Relaxed structures from a DFT study of these cases:
- the reaction Al* + PMe3(g) → Al(PMe3)* at a top Al atom (originally bonded to 3 F and 3 O) on fluorinated α-Al2O3(0001), with 10.2 F per nm²
- the reaction Al(PMe3)* + 3 F* → Al vacancy + AlF3(PMe3)(g) at a top Al atom (originally bonded to 3 F and 3 O) on fluorinated α-Al2O3(0001), with 10.2 F per nm²
- the reaction Al* + 3 F* → Al vacancy + AlF3(g) at a top Al atom (originally bonded to 3 F and 3 O) on fluorinated α-Al2O3(0001), with 10.2 F per nm²
- the reaction Al* + 3 F* + PMe3(g) → Al vacancy + AlF3(PMe3)(g) at a top Al atom (originally bonded to 3 F and 3 O) on fluorinated α-Al2O3(0001), with 10.2 F per nm²
- a top Al atom (originally bonded to 3 F and 3 O) carrying 1 PMe3 on fluorinated α-Al2O3(0001), with 10.2 F per nm²

They can include metastable forms and reference structures, such as a clean host or a free molecule. Learned potentials proposed many of the starting structures, and made any amorphous part.

A slab (Al56C3F28H9O70P), relaxed in r2SCAN+rVV10 with the first 42 atoms held:
167
Lattice="12.5758 0 0 -6.2879 10.891 0 0 0 30" pbc="T T F"
F 8.126 1.446 6.001
F 3.639 3.002 6.001
F -0.848 4.56 6
F 7.23 6.113 6.001
F 2.74 7.672 6
F -1.755 9.225 6
F 6.331 10.783 6
Al 0.031 0.167 7.603
Al 8.114 1.724 7.604
Al 3.624 3.28 7.603
Al -0.867 4.836 7.604
Al 7.217 6.391 7.604
Al 2.726 7.947 7.604
Al -1.766 9.503 7.603
F 8.436 0.029 8.319
F 3.944 1.584 8.319
F -0.547 3.14 8.318
F 7.538 4.697 8.318
F 3.046 6.253 8.318
F -1.445 7.808 8.318
F 6.639 9.364 8.318
O 11.106 0.622 8.385
O 1.325 1.072 8.357
O 6.614 2.178 8.385
O 9.409 2.628 8.357
O 2.123 3.734 8.385
O 4.918 4.184 8.357
O -2.368 5.29 8.385
O 0.427 5.74 8.357
O 5.716 6.846 8.385
O -4.065 7.295 8.357
O 1.225 8.402 8.385
O 4.02 8.852 8.357
O -3.267 9.957 8.384
O -0.472 10.407 8.357
Al 5.508 1.033 9.221
Al 1.017 2.589 9.221
Al 9.102 4.145 9.221
Al 4.61 5.701 9.221
Al 0.118 7.257 9.221
Al -4.372 8.813 9.221
Al 3.712 10.369 9.221
Al 2.668 0.472 9.544
Al 10.75 2.028 9.539
Al 6.251 3.583 9.543
Al 1.764 5.134 9.546
Al -2.728 6.695 9.539
Al 5.363 8.252 9.537
Al 0.865 9.806 9.54
O 4.303 0.107 10.467
O 6.817 0.517 10.485
O 9.615 0.905 10.473
O -0.206 1.672 10.473
O 2.321 2.085 10.485
O 5.123 2.453 10.472
O 7.877 3.228 10.456
O 10.413 3.641 10.49
O 0.617 4.012 10.484
O 3.385 4.78 10.46
O 5.915 5.203 10.473
O 8.718 5.57 10.471
O -1.103 6.329 10.48
O 1.419 6.747 10.495
O 4.221 7.13 10.462
O 6.991 7.893 10.454
O -3.057 8.302 10.477
O -0.266 8.679 10.477
O 2.496 9.441 10.466
O 5.015 9.867 10.487
O -4.751 10.245 10.469
Al 0.027 0.011 11.314
Al 8.08 1.57 11.285
Al 3.608 3.117 11.306
Al -0.898 4.681 11.312
Al 7.194 6.242 11.296
Al 2.717 7.786 11.289
Al -1.785 9.346 11.29
Al 0.891 2.595 11.82
Al 8.932 4.177 11.815
Al 4.489 5.698 11.806
Al -0.009 7.238 11.824
Al -4.482 8.812 11.818
Al 3.602 10.36 11.799
Al 5.368 1.038 11.854
O 8.386 0.138 12.637
O 11.199 0.498 12.636
O 6.691 2.041 12.642
O 9.18 2.531 12.603
O 2.174 3.62 12.634
O 4.693 4.058 12.608
O 7.425 4.817 12.632
O 2.978 6.37 12.642
O 5.767 6.751 12.608
O 8.309 7.158 12.63
O 1.287 8.287 12.632
O 6.572 9.48 12.599
O -3.164 9.84 12.599
O 1.07 0.984 12.674
O 3.855 1.664 12.657
O -0.641 3.213 12.729
O -2.318 5.136 12.68
O 0.203 5.569 12.667
O -1.499 7.896 12.669
O 3.802 8.716 12.659
O -0.664 10.272 12.7
Al 10.722 2.058 13.44
Al 5.473 8.356 13.539
Al 0.966 9.894 13.516
Al 2.66 0.516 13.639
Al 6.278 3.676 13.628
Al 1.859 5.226 13.555
Al -2.672 6.785 13.622
Al 8.036 1.627 13.896
Al 3.568 3.098 13.894
Al -1.019 4.639 13.941
Al 7.088 6.248 13.884
Al 2.606 7.771 13.892
Al -1.88 9.319 13.876
Al 6.293 10.87 13.962
F 7.015 0.396 14.704
O 9.647 1.112 14.705
O 2.467 1.982 14.733
F 5.101 2.741 14.711
O 7.666 3.149 14.722
O 3.164 4.637 14.743
O 5.973 5.15 14.744
F 8.667 5.686 14.711
O 1.477 6.642 14.723
O 6.791 7.776 14.72
O -2.982 8.217 14.745
O 5.097 9.737 14.706
O -4.758 10.429 14.75
F -2.203 10.814 14.722
O -1.305 6.166 14.793
F 4.132 7.238 14.833
F -0.32 8.82 14.831
O 2.269 9.298 14.786
F 0.55 4.088 14.865
O -0.445 1.53 15.039
O 10.483 3.491 14.962
Al 3.583 10.309 15.271
Al -4.523 8.807 15.438
Al 1.033 2.438 15.504
Al 4.457 5.535 15.502
Al -0.019 7.113 15.492
Al 8.835 4.008 15.694
Al 10.617 1.923 16.157
F 9.034 2.493 16.742
F 10.292 0.145 16.822
F 1.185 2.742 17.113
F 8.868 4.952 17.063
F 4.377 5.747 17.126
F 0.016 7.293 17.122
F -4.554 8.85 17.089
H 0.261 4.496 18.229
H -1.459 4.965 18.202
P -1.241 2.592 18.419
C -0.717 4.309 18.663
H 0.838 1.404 18.848
H 9.123 3.287 19.075
H 11.98 0.48 19.339
C -0.137 1.47 19.319
H 9.332 1.541 19.301
C 9.812 2.513 19.409
H -0.686 4.522 19.733
H -0.026 1.828 20.344
H 10.068 2.675 20.458

A slab (Al56C3F28H9O70P), relaxed in r2SCAN+rVV10 with the first 42 atoms held:
167
Lattice="12.5758 0 0 -6.2879 10.891 0 0 0 30" pbc="T T F"
F 8.126 1.446 6.001
F 3.639 3.002 6.001
F -0.848 4.56 6
F 7.23 6.113 6.001
F 2.74 7.672 6
F -1.755 9.225 6
F 6.331 10.783 6
Al 0.031 0.167 7.603
Al 8.114 1.724 7.604
Al 3.624 3.28 7.603
Al -0.867 4.836 7.604
Al 7.217 6.391 7.604
Al 2.726 7.947 7.604
Al -1.766 9.503 7.603
F 8.436 0.029 8.319
F 3.944 1.584 8.319
F -0.547 3.14 8.318
F 7.538 4.697 8.318
F 3.046 6.253 8.318
F -1.445 7.808 8.318
F 6.639 9.364 8.318
O 11.106 0.622 8.385
O 1.325 1.072 8.357
O 6.614 2.178 8.385
O 9.409 2.628 8.357
O 2.123 3.734 8.385
O 4.918 4.184 8.357
O -2.368 5.29 8.385
O 0.427 5.74 8.357
O 5.716 6.846 8.385
O -4.065 7.295 8.357
O 1.225 8.402 8.385
O 4.02 8.852 8.357
O -3.267 9.957 8.384
O -0.472 10.407 8.357
Al 5.508 1.033 9.221
Al 1.017 2.589 9.221
Al 9.102 4.145 9.221
Al 4.61 5.701 9.221
Al 0.118 7.257 9.221
Al -4.372 8.813 9.221
Al 3.712 10.369 9.221
Al 2.672 0.477 9.541
Al 10.75 2.033 9.536
Al 6.249 3.583 9.546
Al -2.726 6.693 9.538
Al 5.358 8.246 9.538
Al 0.869 9.806 9.539
Al 1.764 5.133 9.553
O 4.302 0.103 10.472
O 6.817 0.517 10.488
O 9.615 0.904 10.47
O -0.204 1.671 10.466
O 2.324 2.083 10.491
O 5.123 2.451 10.476
O 7.876 3.229 10.452
O 10.414 3.644 10.484
O 0.622 4.011 10.487
O 3.382 4.779 10.468
O 5.912 5.198 10.472
O 8.714 5.572 10.47
O -1.106 6.338 10.468
O 1.421 6.754 10.491
O 4.22 7.125 10.467
O 6.987 7.893 10.457
O -3.061 8.305 10.48
O -0.263 8.684 10.477
O 2.498 9.44 10.468
O 5.019 9.864 10.485
O -4.749 10.241 10.465
Al 0.031 0.016 11.274
Al 8.083 1.578 11.283
Al 3.608 3.123 11.33
Al -0.895 4.69 11.315
Al 7.183 6.231 11.296
Al 2.715 7.775 11.301
Al -1.778 9.342 11.285
Al 5.386 1.041 11.847
Al 0.896 2.606 11.84
Al 8.939 4.185 11.811
Al 4.466 5.688 11.827
Al -0.002 7.242 11.822
Al -4.486 8.796 11.806
Al 3.594 10.354 11.793
O 8.391 0.143 12.639
O 11.194 0.508 12.617
O 6.696 2.039 12.647
O 9.174 2.536 12.59
O 4.693 4.054 12.624
O 7.427 4.805 12.636
O 0.2 5.599 12.637
O 5.767 6.739 12.612
O 8.305 7.154 12.624
O 1.287 8.3 12.641
O 6.578 9.471 12.616
O -3.184 9.841 12.607
O 1.082 0.957 12.659
O 3.869 1.667 12.652
O -0.638 3.212 12.704
O 2.186 3.6 12.663
O -2.305 5.137 12.666
O 2.959 6.36 12.669
O -1.506 7.907 12.661
O 3.805 8.711 12.651
O -0.667 10.276 12.708
Al 10.713 2.091 13.414
Al 2.708 0.539 13.529
Al 5.455 8.324 13.547
Al 0.976 9.9 13.527
Al 6.272 3.662 13.643
Al -2.669 6.77 13.608
Al 1.808 5.199 13.651
Al 8.053 1.618 13.896
Al -0.963 4.653 13.943
Al 7.102 6.228 13.883
Al 2.611 7.781 13.901
Al -1.87 9.308 13.873
Al 6.22 10.847 13.869
Al 3.525 3.096 13.956
F 7.019 0.397 14.708
O 9.677 1.146 14.707
F 5.091 2.73 14.721
O 7.674 3.114 14.747
F 8.699 5.683 14.674
O 6.796 7.767 14.721
O -3.001 8.225 14.732
O 5.089 9.717 14.694
F -2.233 10.791 14.717
O 2.493 1.908 14.784
F 0.578 4.276 14.755
O 3.184 4.645 14.783
O 5.99 5.142 14.752
O -1.319 6.193 14.78
O 1.491 6.692 14.758
F 4.16 7.243 14.821
F -0.327 8.825 14.849
O 2.302 9.331 14.792
O -4.813 10.486 14.845
O 10.515 3.497 14.922
O -0.367 1.413 15.065
Al 3.612 10.357 15.303
Al 4.482 5.541 15.514
Al -0.024 7.108 15.499
Al -4.526 8.76 15.452
Al 8.84 3.975 15.705
Al 1.297 1.176 15.758
Al 10.8 2.001 16.125
F 10.414 0.236 16.821
F 9.27 2.583 16.847
H 1.314 4.05 16.9
F 8.484 4.97 16.983
F 4.387 5.782 17.135
F -0.04 7.234 17.139
F -4.53 8.897 17.093
F 1.298 1.079 17.398
H -1.624 5.322 17.811
C 1.032 3.839 17.932
P -0.643 3.115 18.044
H 1.762 3.158 18.361
H 1.037 4.783 18.478
C -1.645 4.534 18.565
H 9.895 4.25 18.733
H -0.058 1.144 19.312
C -0.655 2.033 19.501
H -1.21 4.934 19.483
H 10.891 1.743 19.714
H -0.253 2.573 20.36

A slab (Al56C3F28H9O70P), relaxed in r2SCAN+rVV10 with the first 42 atoms held:
167
Lattice="12.5758 0 0 -6.2879 10.891 0 0 0 30" pbc="T T F"
F 8.126 1.446 6.001
F 3.639 3.002 6.001
F -0.848 4.56 6
F 7.23 6.113 6.001
F 2.74 7.672 6
F -1.755 9.225 6
F 6.331 10.783 6
Al 0.031 0.167 7.603
Al 8.114 1.724 7.604
Al 3.624 3.28 7.603
Al -0.867 4.836 7.604
Al 7.217 6.391 7.604
Al 2.726 7.947 7.604
Al -1.766 9.503 7.603
F 8.436 0.029 8.319
F 3.944 1.584 8.319
F -0.547 3.14 8.318
F 7.538 4.697 8.318
F 3.046 6.253 8.318
F -1.445 7.808 8.318
F 6.639 9.364 8.318
O 11.106 0.622 8.385
O 1.325 1.072 8.357
O 6.614 2.178 8.385
O 9.409 2.628 8.357
O 2.123 3.734 8.385
O 4.918 4.184 8.357
O -2.368 5.29 8.385
O 0.427 5.74 8.357
O 5.716 6.846 8.385
O -4.065 7.295 8.357
O 1.225 8.402 8.385
O 4.02 8.852 8.357
O -3.267 9.957 8.384
O -0.472 10.407 8.357
Al 5.508 1.033 9.221
Al 1.017 2.589 9.221
Al 9.102 4.145 9.221
Al 4.61 5.701 9.221
Al 0.118 7.257 9.221
Al -4.372 8.813 9.221
Al 3.712 10.369 9.221
Al 2.671 0.478 9.543
Al 10.749 2.029 9.538
Al 1.767 5.133 9.548
Al -2.728 6.695 9.537
Al 5.359 8.246 9.536
Al 0.867 9.808 9.537
Al 6.249 3.58 9.551
O 4.301 0.111 10.47
O 6.819 0.52 10.493
O 9.613 0.907 10.472
O -0.207 1.675 10.463
O 2.324 2.085 10.489
O 5.125 2.452 10.484
O 7.883 3.225 10.472
O 10.409 3.646 10.494
O 0.623 4.01 10.482
O 3.386 4.777 10.466
O 5.92 5.194 10.476
O 8.717 5.57 10.476
O -1.114 6.336 10.468
O 1.418 6.749 10.48
O 4.22 7.121 10.461
O 6.991 7.888 10.458
O -3.063 8.305 10.484
O -0.27 8.686 10.468
O 2.496 9.443 10.461
O 5.021 9.86 10.475
O -4.751 10.238 10.46
Al 0.029 0.015 11.273
Al 8.086 1.569 11.304
Al 3.603 3.121 11.337
Al -0.886 4.686 11.298
Al 7.189 6.232 11.291
Al 2.71 7.774 11.288
Al -1.782 9.356 11.284
Al 0.896 2.602 11.843
Al 8.949 4.172 11.819
Al 4.461 5.687 11.823
Al -0.007 7.251 11.807
Al -4.483 8.806 11.81
Al 3.593 10.343 11.789
Al 5.381 1.055 11.86
O 11.19 0.477 12.592
O 1.079 0.953 12.639
O 9.207 2.531 12.644
O 4.701 4.058 12.625
O 0.187 5.605 12.616
O 5.762 6.739 12.606
O 8.307 7.15 12.637
O -1.504 7.928 12.647
O 1.278 8.297 12.602
O 3.8 8.697 12.625
O 6.575 9.461 12.605
O -3.187 9.856 12.608
O 8.405 0.154 12.651
O 3.861 1.673 12.67
O 6.712 2.045 12.666
O -0.65 3.216 12.708
O 2.187 3.609 12.654
O 7.451 4.809 12.675
O -2.334 5.148 12.707
O 2.952 6.356 12.656
O -0.667 10.289 12.703
Al 10.763 2.015 13.437
Al 5.43 8.338 13.547
Al 0.972 9.897 13.514
Al 2.671 0.552 13.583
Al 6.27 3.66 13.643
Al 1.818 5.202 13.649
Al -2.65 6.824 13.586
Al 8.086 1.603 13.935
Al -0.934 4.697 13.906
Al 7.068 6.264 13.869
Al 2.593 7.778 13.875
Al -1.876 9.343 13.875
Al 6.24 10.814 13.87
Al 3.523 3.101 13.963
F 7.016 0.402 14.711
F 5.099 2.741 14.728
F 0.585 4.3 14.722
O 1.474 6.695 14.735
O 6.784 7.795 14.707
O -3.011 8.251 14.716
O 2.261 9.317 14.717
O 5.053 9.731 14.674
F -2.235 10.82 14.725
O 2.461 1.951 14.789
O 7.693 3.113 14.776
O 3.198 4.662 14.774
O 6.006 5.147 14.764
F 8.651 5.743 14.837
O -1.327 6.217 14.769
F 4.15 7.245 14.807
F -0.34 8.839 14.83
O -4.821 10.521 14.849
O 9.686 1.173 14.852
O -0.4 1.398 14.896
O -2.026 3.555 14.982
Al 3.553 10.307 15.346
Al 8.89 4.109 15.48
Al 4.485 5.557 15.515
Al -0.025 7.128 15.503
Al -4.539 8.809 15.45
Al 1.243 1.377 15.862
Al 11.142 2.238 16.092
F 0.182 2.724 16.736
F 3.617 10.405 17.007
F 8.938 4.245 17.122
F 4.465 5.792 17.137
F -0.05 7.31 17.132
F -4.542 8.69 17.091
F 1.556 0.716 17.348
H 8.441 0.718 18.377
P 10.476 1.986 18.383
H 8.125 2.475 18.466
C 8.755 1.661 18.819
H 4.898 10.619 18.841
H -0.035 0.868 18.918
H -2.199 4.356 18.882
H -0.556 3.697 19.06
C 11.492 0.716 19.174
C -1.615 3.51 19.236
H 8.682 1.594 19.906
H 11.363 0.803 20.255
H -1.779 3.374 20.307
